Relaxed crystal structures

NaNiCrCl6 (P-31c), relaxed in PBE:
{"group": "P-31c", "cell": {"a": 6.282, "c": 10.923}, "sites": [["Ni", "2b", 0, 0, 0], ["Na", "2c", "1/3", "2/3", 0.25], ["Cr", "2d", "2/3", "1/3", 0.25], ["Cl", "12i", 0.3483, 0.0398, 0.1213]]}

NaMnCrCl6 (R3), relaxed in PBE:
{"group": "R3", "cell": {"a": 6.354, "c": 19.378}, "sites": [["Na", "3a", 0, 0, 0.347], ["Mn", "3a", 0, 0, 0.1637], ["Cr", "3a", 0, 0, 0.835], ["Cl", "9b", 0.3492, 0.0388, 0.2375], ["Cl", "9b", 0.6889, 0.9795, 0.762]]}

Na2MnCl4 (Fd-3m), relaxed in PBE:
{"group": "Fd-3m", "origin": 2, "cell": {"a": 11.223}, "sites": [["Mn", "8a", 0.125, 0.125, 0.125], ["Na", "16d", 0.5, 0.5, 0.5], ["Cl", "32e", 0.2476, 0.2476, 0.2476]]}
